Relaxed structures from a DFT study of C on O's site next to interstitial H in In2O3 (Ia-3)

They can include metastable forms and reference structures, such as a clean host or a free molecule. Learned potentials proposed many of the starting structures, and made any amorphous part.

A periodic cell (CHIn64O95, charge -1), relaxed in r2SCAN:
161
Lattice="-10.1569 0 10.1569 -10.1569 0 -10.1569 0 -10.1569 -10.1569" pbc="T T T"
In -10.475 -10.154 -17.777
O -8.928 -9.043 -16.8
O -11.678 -8.974 -16.305
In -10.155 -7.626 -15.576
In -7.614 -9.81 -15.236
O -13.674 -8.961 -14.125
O -9.035 -8.582 -14.032
O -11.274 -6.643 -14.04
O -6.278 -9.046 -13.677
In -14.893 -10.155 -12.694
In -9.817 -10.154 -12.707
In -4.731 -10.153 -12.706
In -12.7 -7.619 -12.703
In -7.606 -7.627 -12.68
In -10.499 -5.085 -12.695
O -11.363 -9.043 -11.735
O -8.955 -6.196 -11.723
O -14.123 -8.584 -11.355
O -4.017 -8.549 -11.431
O -11.265 -3.518 -11.359
O -8.608 -8.968 -11.288
O -6.192 -6.661 -11.324
O -11.729 -6.281 -11.275
In -10.158 -7.617 -10.506
In -12.699 -9.808 -10.16
In -2.541 -9.822 -10.167
In -12.695 -4.733 -10.16
In -7.605 -5.44 -10.141
In -5.054 -7.677 -9.766
In -15.234 -7.613 -9.813
In -10.146 -2.553 -9.809
O -6.749 -8.939 -9.061
O -3.529 -6.215 -9.065
O -11.677 -1.235 -9.05
O -16.804 -8.953 -9.047
O -11.277 -8.585 -8.967
O -9.061 -6.642 -8.956
O -13.662 -6.274 -9.044
O -8.579 -3.888 -9.036
O -14.118 -3.502 -8.961
O -0.973 -8.578 -8.93
O -14.039 -9.037 -8.592
O -16.422 -6.189 -8.583
O -6.279 -6.205 -8.567
O -11.356 -3.987 -8.586
O -8.931 -1.121 -8.581
C -3.795 -9.166 -8.51
H -3.221 -9.812 -7.839
In -15.58 -10.151 -7.62
In -10.509 -10.155 -7.62
In -17.772 -7.614 -7.618
In -12.698 -7.617 -7.62
In -7.639 -7.616 -7.613
In -2.533 -7.593 -7.633
In -14.885 -5.077 -7.615
In -9.815 -5.081 -7.612
In -4.735 -5.069 -7.627
In -12.685 -2.545 -7.615
In -7.611 -2.539 -7.617
O -1.204 -6.195 -6.653
O -8.984 -9.044 -6.639
O -11.356 -6.202 -6.645
O -16.436 -3.971 -6.638
O -6.275 -3.958 -6.649
O -14.038 -1.202 -6.577
O -16.341 -8.581 -6.282
O -14.12 -6.66 -6.28
O -9.036 -3.51 -6.273
O -11.255 -1.578 -6.279
O -11.736 -8.962 -6.203
O -6.26 -8.568 -6.238
O -3.978 -6.592 -6.246
O -18.748 -6.276 -6.189
O -8.6 -6.273 -6.183
O -13.658 -3.913 -6.197
O -3.502 -3.859 -6.195
O -6.644 -1.195 -6.192
In -10.166 -7.624 -5.419
In -15.232 -2.56 -5.405
In -5.076 -2.535 -5.429
In -7.63 -9.809 -5.069
In -12.695 -5.433 -5.076
In -2.549 -5.417 -5.077
In -17.776 -4.743 -5.071
In -7.616 -4.734 -5.077
In -12.694 -0.352 -5.075
In -15.232 -7.62 -4.734
In -5.085 -7.614 -4.745
In -10.156 -2.543 -4.733
O -13.659 -8.957 -3.986
O -16.807 -6.282 -3.951
O -6.653 -6.27 -3.954
O -11.726 -3.885 -3.96
O -1.569 -3.883 -3.966
O -8.587 -1.198 -3.965
O -9.052 -8.588 -3.872
O -11.277 -6.654 -3.877
O -16.354 -3.52 -3.871
O -6.194 -3.505 -3.883
O -3.961 -1.571 -3.895
O -14.129 -1.577 -3.849
O -6.278 -9.039 -3.494
O -14.042 -6.185 -3.514
O -3.884 -6.197 -3.493
O -19.118 -3.964 -3.507
O -8.96 -3.963 -3.504
O -11.355 -1.124 -3.505
In -12.708 -7.615 -2.533
In -7.616 -7.617 -2.538
In -15.583 -5.097 -2.517
In -10.502 -5.083 -2.537
In -5.423 -5.076 -2.536
In -17.775 -2.545 -2.533
In -12.699 -2.54 -2.537
In -7.615 -2.536 -2.54
In -2.539 -2.547 -2.548
O -11.365 -9.047 -1.567
O -8.955 -6.194 -1.572
O -14.043 -3.958 -1.573
O -3.881 -3.967 -1.567
O -16.435 -1.118 -1.568
O -6.278 -1.11 -1.576
O -6.195 -6.645 -1.193
O -11.275 -3.505 -1.198
O -19.196 -1.575 -1.196
O -9.05 -1.575 -1.202
O -3.498 -1.212 -1.161
O -8.579 -8.965 -1.123
O -11.718 -6.274 -1.116
O -16.807 -3.886 -1.107
O -6.644 -3.876 -1.118
O -13.665 -1.193 -1.109
In -10.14 -7.618 -0.34
In -15.236 -2.534 -0.345
In -5.071 -2.519 -0.343
In -7.609 -5.412 0.001
In -12.699 -4.721 -0.007
In -7.639 -0.35 -0.004
In -17.775 -0.344 0.003
In -10.162 -2.538 0.347
O -8.595 -3.879 1.114
O -11.734 -1.192 1.112
O -9.01 -6.623 1.194
O -14.122 -3.476 1.199
O -16.345 -1.563 1.198
O -6.248 -1.605 1.183
O -11.355 -3.957 1.572
O -8.98 -1.123 1.576
In -9.816 -5.084 2.535
In -7.63 -2.55 2.543
In -12.699 -2.531 2.537
In -5.482 -0.012 2.538
O -14.037 -1.103 3.501
O -9.047 -3.517 3.886
O -11.272 -1.571 3.881
O -6.662 -1.198 3.96
In -12.698 -0.345 5.073
In -10.157 -2.539 5.423
O -8.586 -1.201 6.2
O -11.35 -1.118 6.643
In -9.819 -0.003 7.626
